Relaxed point defects in Ag3Hg2In3Te8 (P-4)

Each is one defect in a periodic cell, named by the atoms that it adds and removes. Nearby atoms may have rearranged, and its site needn't be the most stable one. Unless it was free, the lattice is the bulk crystal's, which may come from another functional.

One Te vacancy (Ag12Hg8In12Te31, charge +2), relaxed in r2SCAN+rVV10:
63
Lattice="-12.9762 0 0 0 -12.9762 0 -6.4881 -6.4881 12.8303" pbc="T T T"
Ag -6.511 -12.974 0.014
Ag -6.531 -6.474 0.037
In -3.233 -3.244 0.008
Ag -12.984 -12.911 0.057
Te -1.598 -8.04 1.538
Te -11.385 -4.812 1.489
Te -4.867 -11.383 1.561
Te -11.311 -11.332 1.592
Te -8.041 -8.216 1.582
Te -4.904 -4.863 1.591
Te -8.072 -1.628 1.599
Te -1.597 -1.595 1.59
In -9.265 -6.049 2.717
Ag -13.395 -10.106 2.781
Ag -12.945 -3.201 3.102
In -9.718 -12.993 3.192
In -3.265 -12.995 3.203
Ag -6.388 -9.762 3.156
In -3.262 -6.487 3.177
Ag -6.529 -3.283 3.178
Te -11.396 -14.604 4.735
Te -4.929 -14.629 4.744
Te -8.032 -11.35 4.725
Te -14.571 -4.8 4.685
Te -14.61 -11.371 4.812
Te -4.882 -8.126 4.752
Te -8.079 -4.843 4.866
Hg -3.268 -16.185 6.392
Hg -9.787 -16.121 6.433
Hg -13.027 -13.056 6.39
Hg -6.461 -12.994 6.434
Hg -3.337 -9.779 6.398
Hg -6.418 -6.528 6.436
Hg -9.383 -10.196 6.828
Hg -13.425 -6.131 6.79
Te -14.628 -14.596 8.09
Te -8.132 -14.557 8.084
Te -11.419 -11.483 8.134
Te -4.858 -11.394 8.118
Te -14.663 -8.188 8.103
Te -8.128 -8.065 8.087
Te -11.301 -4.902 8.082
Te -4.824 -4.892 8.066
In -6.496 -16.237 9.613
Ag -16.186 -6.468 9.645
In -12.943 -16.2 9.65
Ag -16.19 -12.961 9.674
Ag -9.72 -12.996 9.712
In -12.923 -9.707 9.694
In -6.464 -9.699 9.669
Ag -9.736 -6.496 9.705
Te -14.551 -17.876 11.229
Te -8.093 -17.868 11.243
Te -17.86 -14.558 11.188
Te -8.088 -11.363 11.244
Te -17.886 -7.966 11.229
Te -11.387 -14.541 11.276
Te -14.582 -11.36 11.255
Te -11.353 -8.055 11.285
In -16.24 -16.219 12.721
In -16.22 -9.619 12.727
In -9.736 -16.21 12.803
Ag -6.459 -12.97 12.76

One Te vacancy (Ag12Hg8In12Te31, charge -2), loosely relaxed in r2SCAN+rVV10:
63
Lattice="-12.9762 0 0 0 -12.9762 0 -6.4881 -6.4881 12.8303" pbc="T T T"
Ag -12.894 -12.966 0.046
Ag -6.462 -12.974 -0.001
In -9.7 -9.697 0.045
In -3.258 -9.69 0.005
Ag -6.652 -6.549 0.033
In -9.759 -3.33 0.027
Ag -12.888 -6.362 0.101
Te -4.936 -4.907 1.546
Te -4.897 -11.333 1.625
Te -1.603 -8.034 1.631
Te -8.084 -1.646 1.561
Te -1.594 -1.62 1.611
Te -11.309 -11.341 1.702
Te -8.247 -8.036 1.752
Te -11.226 -4.958 1.763
Ag -13.347 -10.055 2.973
Ag -13.064 -3.408 3.139
In -3.25 -12.976 3.236
Ag -6.646 -9.785 3.163
Ag -6.564 -3.323 3.157
In -9.705 -13.094 3.267
In -3.351 -6.488 3.252
In -10.006 -6.845 3.796
Te -11.418 -14.723 4.779
Te -4.951 -14.651 4.757
Te -8.107 -11.473 4.844
Te -5.002 -8.145 4.797
Te -8.12 -4.925 4.831
Te -14.641 -11.404 4.942
Te -14.738 -4.869 4.859
Hg -12.308 -6.392 5.254
Hg -9.78 -9.062 5.47
Hg -9.703 -16.262 6.543
Hg -3.289 -16.13 6.49
Hg -6.44 -12.975 6.495
Hg -12.714 -12.901 6.515
Hg -16.18 -9.479 6.55
Hg -6.517 -6.444 6.601
Te -14.265 -7.899 7.792
Te -11.142 -11.086 7.875
Te -11.452 -5.002 7.964
Te -14.539 -14.519 8.073
Te -4.797 -11.322 8.106
Te -8.178 -8.181 8.061
Te -8.136 -14.533 8.187
Te -4.768 -4.901 8.21
In -12.98 -9.72 9.49
In -12.955 -16.277 9.589
Ag -9.89 -12.817 9.627
Ag -15.999 -6.677 9.552
Ag -9.736 -6.454 9.599
In -6.491 -16.234 9.688
Ag -16.228 -13.005 9.675
In -6.494 -9.692 9.663
Te -11.428 -14.548 11.25
Te -14.56 -11.352 11.189
Te -17.773 -8.066 11.245
Te -11.384 -8.09 11.21
Te -14.59 -17.862 11.269
Te -8.111 -17.891 11.301
Te -17.873 -14.558 11.305
Te -8.082 -11.391 11.287
In -9.754 -9.718 12.819

One In vacancy (Ag12Hg8In11Te32, charge -3), relaxed in r2SCAN+rVV10:
63
Lattice="-12.9762 0 0 0 -12.9762 0 -6.4881 -6.4881 12.8303" pbc="T T T"
Te -4.889 -4.871 1.498
Te -8.094 -1.619 1.522
Te -4.908 -11.387 1.571
Te -11.377 -11.344 1.591
Te -8.076 -8.071 1.569
Te -1.607 -8.122 1.595
Te -11.386 -4.886 1.596
Te -1.603 -1.609 1.594
Ag -6.493 -9.724 3.136
Ag -6.486 -3.25 3.095
In -9.716 -13.011 3.164
In -3.223 -12.949 3.213
Ag -12.983 -9.734 3.222
In -9.763 -6.515 3.219
In -3.276 -6.45 3.158
Ag -12.992 -3.251 3.156
Te -8.106 -11.329 4.749
Te -11.402 -14.599 4.761
Te -4.907 -14.619 4.756
Te -14.589 -11.35 4.831
Te -11.38 -8.112 4.832
Te -4.86 -8.143 4.763
Te -14.558 -4.889 4.774
Te -8.075 -4.846 4.758
Hg -16.188 -16.203 6.421
Hg -6.48 -12.928 6.427
Hg -6.495 -6.521 6.428
Hg -9.767 -3.252 6.424
Hg -12.772 -12.835 6.535
Hg -9.863 -9.933 6.531
Hg -16.072 -9.504 6.562
Hg -13.206 -6.633 6.572
Te -14.599 -14.532 8.063
Te -8.148 -14.543 8.083
Te -4.808 -11.365 8.067
Te -8.159 -8.099 8.063
Te -11.347 -4.927 8.068
Te -4.801 -4.935 8.095
Te -11.562 -11.149 8.301
Te -14.346 -8.352 8.356
Ag -9.832 -12.853 9.548
In -12.976 -16.219 9.615
In -6.481 -16.226 9.601
In -6.486 -9.733 9.622
Ag -16.103 -6.631 9.559
Ag -16.141 -12.894 9.777
Ag -9.814 -6.567 9.772
Te -14.459 -11.152 11.038
Te -11.519 -8.292 11.023
Te -14.564 -17.908 11.243
Te -8.101 -17.873 11.23
Te -17.852 -14.564 11.227
Te -11.387 -14.526 11.232
Te -8.125 -11.358 11.245
Te -17.834 -8.101 11.249
Ag -13.136 -12.861 12.696
In -16.157 -9.877 12.732
In -9.813 -9.577 12.709
Ag -12.823 -6.595 12.706
In -16.195 -16.226 12.799
In -9.763 -16.213 12.796
Ag -6.515 -12.967 12.81
Ag -19.451 -6.495 12.815

One In vacancy (Ag12Hg8In11Te32, charge -2, atomic moments summing to 0.7 μB), relaxed in r2SCAN+rVV10:
63
Lattice="-12.9762 0 0 0 -12.9762 0 -6.4881 -6.4881 12.8303" pbc="T T T"
Te -4.898 -4.876 1.514
Te -8.095 -1.618 1.533
Te -4.911 -11.391 1.561
Te -11.38 -11.343 1.593
Te -8.074 -8.075 1.564
Te -1.604 -8.123 1.597
Te -11.383 -4.881 1.593
Te -1.61 -1.619 1.584
Ag -6.49 -9.726 3.137
Ag -6.489 -3.249 3.104
In -9.721 -13.003 3.173
In -3.224 -12.955 3.209
Ag -12.98 -9.731 3.225
In -9.762 -6.516 3.214
In -3.271 -6.455 3.163
Ag -12.989 -3.25 3.157
Te -11.406 -14.595 4.77
Te -4.906 -14.619 4.757
Te -14.594 -11.342 4.824
Te -8.102 -11.323 4.755
Te -11.382 -8.109 4.827
Te -4.861 -8.146 4.762
Te -14.557 -4.882 4.776
Te -8.076 -4.847 4.756
Hg -16.196 -16.204 6.42
Hg -6.478 -12.935 6.425
Hg -6.489 -6.512 6.42
Hg -9.761 -3.256 6.421
Hg -12.789 -12.822 6.523
Hg -9.868 -9.924 6.521
Hg -16.077 -9.504 6.56
Hg -13.21 -6.632 6.566
Te -14.591 -14.524 8.061
Te -8.149 -14.545 8.08
Te -4.806 -11.358 8.071
Te -8.155 -8.099 8.054
Te -11.356 -4.93 8.065
Te -4.795 -4.936 8.096
Te -11.549 -11.148 8.306
Te -14.341 -8.358 8.352
In -12.977 -16.217 9.617
In -6.485 -16.23 9.597
Ag -9.82 -12.857 9.552
In -6.488 -9.728 9.626
Ag -16.102 -6.639 9.555
Ag -9.806 -6.567 9.744
Ag -16.14 -12.9 9.757
Te -14.441 -11.153 11.045
Te -11.523 -8.275 11.046
Te -14.569 -17.913 11.231
Te -8.11 -17.887 11.235
Te -17.846 -14.558 11.23
Te -11.389 -14.52 11.226
Te -8.118 -11.369 11.244
Te -17.832 -8.094 11.247
Ag -13.128 -12.864 12.707
In -16.161 -9.86 12.737
In -9.807 -9.618 12.722
Ag -12.848 -6.587 12.722
In -16.196 -16.234 12.8
In -9.767 -16.203 12.793
Ag -6.51 -12.973 12.821
Ag -19.449 -6.495 12.823

One interstitial Te atom (Ag12Hg8In12Te33, charge -2), relaxed in r2SCAN+rVV10:
65
Lattice="-12.9762 0 0 0 -12.9762 0 -6.4881 -6.4881 12.8303" pbc="T T T"
In -3.298 -9.754 0.015
Ag -12.971 -6.5 0.027
In -3.499 -3.434 0.004
In -9.719 -3.224 0.054
Te -2.272 -1.158 0.882
Te -11.2 -10.8 1.414
Te -5.091 -11.191 1.637
Te -1.658 -8.073 1.592
Te -7.862 -7.832 1.62
Te -11.357 -4.911 1.623
Te -8.118 -1.534 1.604
Te -5.055 -4.93 1.737
Te -12.629 -13.922 2.457
In -10.075 -12.961 3.059
In -3.415 -12.946 3.109
Ag -13.053 -9.712 3.162
In -9.676 -6.458 3.241
In -3.29 -6.504 3.243
Ag -6.648 -9.621 3.308
Ag -6.685 -3.223 3.255
Ag -12.532 -3.408 3.631
Te -14.509 -11.523 4.691
Te -8.245 -11.388 4.672
Te -11.373 -8.13 4.749
Te -4.932 -14.631 4.76
Te -4.849 -8.179 4.845
Te -14.587 -4.803 4.755
Te -8.198 -4.81 4.949
Te -10.839 -14.898 5.282
Hg -12.804 -13.237 6.257
Hg -6.662 -13.004 6.312
Hg -16.112 -9.958 6.331
Hg -9.749 -9.775 6.429
Hg -13.022 -6.527 6.351
Hg -6.461 -6.464 6.362
Hg -3.28 -16.21 6.456
Hg -9.799 -16.583 7.16
Te -14.578 -14.576 8.044
Te -11.437 -11.379 8.028
Te -4.973 -11.396 7.966
Te -14.745 -8.09 7.965
Te -8.112 -8.093 8.054
Te -4.872 -4.879 8.116
Te -8.037 -14.588 8.196
Te -11.502 -5.314 8.455
Ag -16.153 -12.824 9.461
In -13.065 -9.658 9.523
In -13.015 -16.262 9.641
Ag -9.718 -12.873 9.58
In -6.526 -9.767 9.632
Ag -16.176 -6.44 9.656
In -6.361 -16.12 9.76
Ag -9.506 -6.633 9.916
Te -11.307 -14.59 11.131
Te -17.748 -14.309 11.156
Te -14.607 -11.328 11.194
Te -17.792 -8.139 11.156
Te -11.484 -8.148 11.207
Te -14.648 -17.782 11.3
Te -7.968 -17.801 11.334
Te -8.13 -11.394 11.293
Ag -12.837 -12.875 12.607
Ag -18.98 -19.221 12.731
Ag -12.984 -19.415 12.802
In -16.007 -15.786 12.761

One interstitial Ag atom (Ag13Hg8In12Te32, charge +1), relaxed in r2SCAN+rVV10:
65
Lattice="-12.9762 0 0 0 -12.9762 0 -6.4881 -6.4881 12.8303" pbc="T T T"
Ag -6.44 -12.955 0.007
In -3.237 -9.733 0.033
Ag -0.041 -6.516 0.006
Te -11.348 -11.466 1.477
Te -8.119 -8.009 1.497
Te -11.414 -4.86 1.546
Te -4.939 -11.304 1.629
Te -1.542 -8.16 1.637
Te -4.86 -4.877 1.622
Te -8.052 -1.63 1.551
Te -1.64 -1.628 1.636
Ag -12.727 -9.713 3.147
Ag -12.979 -3.256 3.142
Ag -6.488 -3.238 3.138
In -9.72 -13.084 3.197
In -3.248 -12.903 3.191
Ag -6.732 -9.765 3.158
Ag -9.732 -9.749 3.215
In -3.249 -6.562 3.188
In -9.752 -6.377 3.198
Te -4.878 -14.601 4.727
Te -14.489 -11.29 4.697
Te -4.982 -8.167 4.703
Te -14.598 -4.864 4.724
Te -11.44 -14.621 4.772
Te -8.039 -4.832 4.772
Te -8.072 -11.504 4.875
Te -11.4 -7.968 4.865
Hg -3.242 -9.72 6.273
Hg -13.025 -12.945 6.429
Hg -9.737 -9.721 6.439
Hg -6.445 -6.484 6.423
Hg -9.74 -3.232 6.354
Hg -3.244 -3.236 6.378
Hg -6.297 -13.118 6.607
Hg -13.173 -6.325 6.61
Te -14.618 -14.583 8.067
Te -8.161 -14.585 8.084
Te -11.331 -11.392 8.074
Te -4.773 -11.328 8.084
Te -14.672 -8.141 8.085
Te -8.108 -8.076 8.063
Te -11.28 -4.894 8.086
Te -4.819 -4.887 8.073
In -12.941 -16.208 9.612
In -6.507 -16.243 9.617
In -12.97 -9.745 9.634
In -6.486 -9.73 9.63
Ag -16.221 -12.996 9.663
Ag -9.723 -12.951 9.678
Ag -16.207 -6.473 9.673
Ag -9.715 -6.522 9.681
Te -14.529 -17.884 11.22
Te -17.898 -14.557 11.213
Te -11.328 -14.581 11.238
Te -14.59 -11.399 11.236
Te -17.844 -8.073 11.23
Te -11.371 -8.088 11.246
Te -8.114 -17.868 11.253
Te -8.083 -11.376 11.253
In -16.215 -16.221 12.702
Ag -12.845 -12.88 12.739
Ag -6.621 -6.619 12.747
In -16.218 -9.734 12.806
In -9.736 -9.737 12.822

One interstitial Hg atom (Ag12Hg9In12Te32, charge +2), relaxed in r2SCAN+rVV10:
65
Lattice="-12.9762 0 0 0 -12.9762 0 -6.4881 -6.4881 12.8303" pbc="T T T"
Ag -6.419 -12.953 0
In -3.237 -9.74 0.04
Te -11.306 -11.479 1.448
Te -8.149 -7.995 1.459
Te -11.442 -4.845 1.517
Te -8.018 -1.655 1.526
Te -4.951 -11.299 1.632
Te -1.528 -8.171 1.629
Te -4.843 -4.88 1.63
Te -1.643 -1.623 1.642
Ag -12.701 -9.703 3.14
Ag -12.995 -3.266 3.138
Ag -6.467 -3.241 3.14
In -9.711 -13.182 3.185
In -3.244 -12.887 3.185
Ag -6.763 -9.782 3.157
In -3.249 -6.59 3.178
In -9.756 -6.287 3.186
Hg -9.74 -9.72 3.295
Te -4.878 -14.584 4.719
Te -14.464 -11.283 4.68
Te -5.002 -8.183 4.682
Te -14.611 -4.878 4.715
Te -11.465 -14.645 4.775
Te -8.017 -4.818 4.779
Te -8.123 -11.542 4.91
Te -11.385 -7.912 4.893
Hg -3.235 -9.719 6.225
Hg -9.74 -3.233 6.345
Hg -13.054 -12.959 6.419
Hg -6.405 -6.474 6.406
Hg -3.25 -3.231 6.358
Hg -9.767 -9.698 6.628
Hg -6.23 -13.145 6.665
Hg -13.268 -6.254 6.705
Te -14.622 -14.596 8.061
Te -8.176 -14.569 8.068
Te -11.369 -11.434 8.102
Te -4.754 -11.294 8.083
Te -14.692 -8.17 8.093
Te -8.068 -8.04 8.08
Te -11.261 -4.907 8.083
Te -4.816 -4.873 8.068
In -12.92 -16.203 9.595
In -6.527 -16.242 9.594
Ag -16.231 -13.001 9.639
In -6.473 -9.722 9.649
Ag -9.717 -12.955 9.697
In -12.984 -9.754 9.66
Ag -16.213 -6.467 9.661
Ag -9.712 -6.526 9.699
Te -14.497 -17.908 11.186
Te -11.324 -14.588 11.245
Te -17.918 -14.549 11.182
Te -14.608 -11.427 11.24
Te -8.081 -11.37 11.249
Te -17.83 -8.058 11.24
Te -11.369 -8.098 11.245
Te -8.112 -17.861 11.253
In -16.207 -16.228 12.594
Ag -12.811 -12.855 12.724
Ag -6.64 -6.634 12.734
Ag -6.542 -13.012 12.819
In -16.215 -9.739 12.798
In -9.73 -9.736 12.826

One interstitial Hg atom (Ag12Hg9In12Te32, charge +1, atomic moments summing to 0.7 μB), relaxed in r2SCAN+rVV10:
65
Lattice="-12.9762 0 0 0 -12.9762 0 -6.4881 -6.4881 12.8303" pbc="T T T"
Ag -6.433 -12.961 0.006
In -3.24 -9.734 0.036
Ag -0.043 -6.519 0.001
Te -11.386 -11.53 1.407
Te -8.042 -7.949 1.431
Te -11.412 -4.865 1.545
Te -4.941 -11.309 1.632
Te -1.541 -8.16 1.635
Te -4.851 -4.864 1.615
Te -8.047 -1.635 1.551
Te -1.631 -1.631 1.629
Ag -12.736 -9.725 3.143
Ag -12.984 -3.27 3.142
Ag -6.486 -3.244 3.14
In -9.724 -13.094 3.194
In -3.242 -12.909 3.184
Ag -6.737 -9.772 3.162
In -3.248 -6.556 3.181
In -9.743 -6.385 3.191
Hg -9.753 -9.72 3.252
Te -4.865 -14.613 4.713
Te -14.482 -11.3 4.695
Te -4.981 -8.17 4.69
Te -14.606 -4.864 4.727
Te -11.441 -14.637 4.769
Te -8.036 -4.837 4.772
Te -8.06 -11.543 4.938
Te -11.45 -7.908 4.93
Hg -3.237 -9.723 6.255
Hg -13.025 -12.965 6.422
Hg -6.424 -6.482 6.411
Hg -9.734 -3.237 6.356
Hg -3.239 -3.234 6.375
Hg -9.748 -9.7 6.534
Hg -6.283 -13.144 6.611
Hg -13.192 -6.315 6.648
Te -14.623 -14.581 8.072
Te -8.156 -14.595 8.088
Te -11.357 -11.405 8.087
Te -4.763 -11.334 8.071
Te -14.709 -8.139 8.094
Te -8.083 -8.052 8.079
Te -11.288 -4.87 8.095
Te -4.823 -4.874 8.071
In -12.939 -16.191 9.625
In -6.513 -16.25 9.627
In -12.991 -9.733 9.63
In -6.468 -9.741 9.622
Ag -16.227 -12.998 9.665
Ag -9.711 -12.948 9.672
Ag -9.737 -6.518 9.672
Ag -16.219 -6.449 9.681
Te -14.52 -17.887 11.22
Te -8.135 -17.873 11.245
Te -17.897 -14.562 11.216
Te -11.314 -14.572 11.236
Te -14.598 -11.391 11.229
Te -8.077 -11.376 11.244
Te -17.839 -8.08 11.22
Te -11.374 -8.094 11.237
In -16.202 -16.219 12.703
Ag -12.816 -12.84 12.707
Ag -6.638 -6.64 12.714
In -16.219 -9.733 12.81
In -9.727 -9.733 12.814

One interstitial In atom (Ag12Hg8In13Te32, charge +3), loosely relaxed in r2SCAN+rVV10:
65
Lattice="-12.9762 0 0 0 -12.9762 0 -6.4881 -6.4881 12.8303" pbc="T T T"
In -3.234 -9.74 0.032
In -3.241 -3.244 0.007
Te -11.258 -11.43 1.486
Te -8.198 -8.043 1.494
Te -11.457 -4.826 1.49
Te -7.999 -1.672 1.501
Te -4.932 -11.323 1.609
Te -1.54 -8.148 1.607
Te -4.847 -4.881 1.636
Te -1.636 -1.62 1.651
Ag -6.683 -9.801 3.145
Ag -12.789 -9.689 3.139
Ag -12.994 -3.269 3.139
Ag -6.465 -3.243 3.137
In -9.708 -13.27 3.177
In -3.242 -12.893 3.19
In -3.252 -6.588 3.179
In -9.755 -6.197 3.174
In -9.739 -9.729 3.295
Te -4.894 -14.574 4.718
Te -14.473 -11.288 4.689
Te -4.996 -8.183 4.684
Te -14.6 -4.887 4.71
Te -11.478 -14.659 4.787
Te -8.002 -4.8 4.793
Te -8.183 -11.507 4.87
Te -11.315 -7.953 4.853
Hg -3.236 -9.719 6.223
Hg -3.254 -3.234 6.336
Hg -13.079 -12.971 6.418
Hg -6.377 -6.462 6.396
Hg -9.742 -3.234 6.351
Hg -6.183 -13.175 6.724
Hg -9.77 -9.685 6.791
Hg -13.316 -6.225 6.753
Te -14.633 -14.61 8.054
Te -8.191 -14.553 8.065
Te -11.391 -11.469 8.118
Te -4.757 -11.268 8.091
Te -14.688 -8.192 8.096
Te -8.036 -8 8.099
Te -11.254 -4.922 8.076
Te -4.811 -4.863 8.061
In -12.912 -16.204 9.575
In -6.54 -16.243 9.575
Ag -16.231 -13 9.618
Ag -16.208 -6.468 9.635
Ag -9.728 -12.966 9.724
In -12.982 -9.764 9.676
In -6.473 -9.708 9.675
Ag -9.711 -6.518 9.715
Te -14.478 -17.928 11.16
Te -17.936 -14.53 11.157
Te -14.613 -11.449 11.242
Te -8.09 -11.363 11.247
Te -11.362 -8.105 11.24
Te -17.821 -8.028 11.245
Te -8.1 -17.859 11.259
Te -11.345 -14.597 11.256
In -16.207 -16.23 12.489
Ag -12.811 -12.851 12.73
Ag -6.642 -6.633 12.742
Ag -12.901 -19.449 12.816
Ag -6.546 -13.001 12.804
In -16.211 -9.737 12.773

One interstitial In atom (Ag12Hg8In13Te32, charge +2, atomic moments summing to 0.7 μB), loosely relaxed in r2SCAN+rVV10:
65
Lattice="-12.9762 0 0 0 -12.9762 0 -6.4881 -6.4881 12.8303" pbc="T T T"
Ag -0.007 -6.443 0.001
Te -7.925 -1.79 1.434
Te -11.344 -11.433 1.527
Te -4.911 -11.352 1.588
Te -8.096 -8.135 1.583
Te -1.576 -8.133 1.563
Te -4.879 -4.932 1.552
Te -11.396 -4.843 1.592
Te -1.605 -1.656 1.566
In -9.57 -13.18 2.958
In -3.275 -13.027 3.118
In -9.727 -6.481 3.125
Ag -6.54 -9.769 3.168
Ag -13.037 -9.739 3.156
In -3.228 -6.517 3.156
Ag -6.418 -3.329 3.181
Ag -12.955 -3.199 3.168
Te -8.167 -11.397 4.732
Te -4.94 -8.111 4.715
Te -14.567 -4.851 4.705
Te -8.125 -4.847 4.74
Te -4.938 -14.583 4.757
Te -11.404 -14.497 4.752
Te -14.691 -11.363 4.822
Te -11.41 -8.031 4.81
In -11.438 -11.303 4.885
Hg -6.431 -6.376 6.343
Hg -3.353 -3.335 6.283
Hg -6.535 -12.981 6.443
Hg -9.76 -3.216 6.359
Hg -3.366 -9.591 6.461
Hg -9.529 -9.409 6.524
Hg -13.116 -6.39 6.505
Hg -13.334 -13.104 6.689
Te -11.305 -11.393 8.006
Te -4.847 -11.403 8.037
Te -11.305 -4.901 8.039
Te -8.147 -14.614 8.053
Te -14.618 -8.114 8.099
Te -4.823 -4.913 8.095
Te -14.778 -14.81 8.198
Te -7.954 -7.964 8.176
In -6.49 -16.235 9.61
Ag -16.289 -12.99 9.645
Ag -9.734 -13.026 9.631
In -12.958 -9.759 9.619
In -12.91 -16.298 9.684
In -6.441 -9.801 9.666
Ag -16.228 -6.516 9.666
Ag -9.748 -6.461 9.653
Te -14.598 -17.902 11.246
Te -8.094 -17.881 11.23
Te -17.913 -14.556 11.239
Te -11.371 -14.565 11.245
Te -14.569 -11.458 11.165
Te -8.121 -11.42 11.206
Te -17.85 -8.101 11.247
Te -11.343 -8.108 11.191
In -16.218 -9.82 12.727
In -16.225 -16.186 12.76
In -9.739 -16.247 12.797
Ag -13.015 -12.998 12.817
In -9.743 -9.769 12.789
Ag -12.912 -6.466 12.753
Ag -6.541 -6.531 12.786

Te in place of one Ag atom (Ag11Hg8In12Te33, charge +3), relaxed in r2SCAN+rVV10:
64
Lattice="-12.9762 0 0 0 -12.9762 0 -6.4881 -6.4881 12.8303" pbc="T T T"
In -3.325 -9.663 0.121
In -9.663 -3.308 0.087
Te -4.937 -11.385 1.59
Te -8.055 -8.081 1.601
Te -1.593 -8.057 1.585
Te -11.392 -4.888 1.596
Te -4.92 -4.888 1.607
Te -8.07 -1.592 1.603
Te -11.272 -11.176 1.72
Te -1.773 -1.736 1.72
Ag -13.084 -9.686 3.2
Ag -6.498 -9.729 3.153
In -9.729 -6.488 3.208
In -3.253 -6.474 3.223
Ag -12.964 -3.268 3.167
Ag -6.499 -3.243 3.157
In -9.693 -13.042 3.287
In -3.315 -12.858 3.31
Te -11.397 -8.14 4.741
Te -4.899 -8.145 4.75
Te -11.417 -14.625 4.783
Te -4.899 -14.63 4.762
Te -14.556 -11.322 4.826
Te -8.071 -11.326 4.775
Te -14.553 -4.851 4.773
Te -8.084 -4.836 4.75
Hg -6.487 -6.481 6.348
Hg -16.183 -16.191 6.396
Hg -6.49 -12.981 6.419
Hg -9.778 -9.75 6.391
Hg -3.271 -9.699 6.425
Hg -12.953 -6.491 6.42
Hg -9.736 -3.259 6.391
Hg -12.965 -12.977 6.459
Te -8.147 -8.061 8
Te -4.81 -4.927 8.012
Te -14.616 -14.565 8.083
Te -8.143 -14.586 8.071
Te -11.313 -11.393 8.091
Te -4.824 -11.405 8.079
Te -14.612 -8.072 8.068
Te -11.296 -4.909 8.087
In -6.356 -16.164 9.505
In -6.615 -9.811 9.495
In -12.961 -16.225 9.598
In -12.983 -9.744 9.605
Ag -9.751 -6.568 9.644
Ag -16.138 -6.397 9.622
Ag -16.205 -12.984 9.676
Ag -9.714 -12.973 9.665
Te -17.721 -8.194 11.045
Te -8.156 -17.816 11.161
Te -11.338 -14.58 11.213
Te -17.869 -14.544 11.238
Te -14.578 -11.394 11.245
Te -11.398 -8.083 11.233
Te -14.542 -17.866 11.255
Te -8.079 -11.405 11.251
In -16.123 -16.12 12.732
In -9.832 -9.823 12.734
Ag -19.449 -12.964 12.829
Ag -12.947 -12.994 12.807
Te -19.419 -6.518 12.806
Ag -12.981 -6.509 12.818

Te in place of one In atom (Ag12Hg8In11Te33, charge +1), relaxed in r2SCAN+rVV10:
64
Lattice="-12.9762 0 0 0 -12.9762 0 -6.4881 -6.4881 12.8303" pbc="T T T"
Te -9.665 -9.799 0.026
Ag -0.014 -6.474 0.006
In -3.228 -3.26 0.011
In -9.722 -3.24 -0.001
Te -4.904 -11.361 1.591
Te -1.618 -8.086 1.583
Te -11.38 -4.869 1.582
Te -4.898 -4.853 1.611
Te -8.101 -1.586 1.591
Te -1.6 -1.624 1.611
Te -11.567 -11.454 1.675
Te -7.965 -7.932 1.676
Ag -6.501 -3.21 3.148
In -9.766 -13.001 3.226
In -3.255 -12.976 3.195
Ag -13.026 -9.677 3.188
Ag -6.481 -9.713 3.161
In -3.261 -6.484 3.206
In -9.761 -6.431 3.25
Ag -12.982 -3.258 3.152
Te -8.098 -11.332 4.738
Te -11.406 -14.64 4.787
Te -4.905 -14.607 4.761
Te -14.572 -11.34 4.757
Te -11.383 -8.122 4.773
Te -4.894 -8.13 4.784
Te -14.57 -4.852 4.76
Te -8.059 -4.826 4.772
Hg -9.719 -16.213 6.414
Hg -12.976 -12.954 6.419
Hg -6.497 -12.953 6.391
Hg -16.214 -9.743 6.414
Hg -9.728 -9.735 6.406
Hg -12.979 -6.467 6.414
Hg -6.497 -6.485 6.424
Hg -3.244 -3.234 6.382
Te -14.621 -14.566 8.059
Te -8.107 -14.55 8.074
Te -11.315 -11.39 8.076
Te -4.842 -11.407 8.08
Te -14.596 -8.096 8.059
Te -8.124 -8.089 8.07
Te -11.285 -4.92 8.067
Te -4.823 -4.895 8.063
In -6.511 -16.261 9.595
In -12.906 -16.183 9.55
In -12.953 -9.733 9.623
In -6.486 -9.744 9.616
Ag -16.254 -6.556 9.619
Ag -16.194 -12.961 9.67
Ag -9.727 -12.982 9.664
Ag -9.717 -6.513 9.684
Te -14.483 -17.982 11.073
Te -17.859 -14.55 11.235
Te -11.358 -14.571 11.239
Te -14.572 -11.366 11.244
Te -8.09 -11.393 11.234
Te -17.859 -8.101 11.24
Te -8.097 -17.874 11.251
Te -11.352 -8.096 11.255
In -9.739 -16.228 12.829
Ag -12.914 -12.916 12.79
Ag -6.532 -6.553 12.797
Ag -12.961 -6.497 12.823
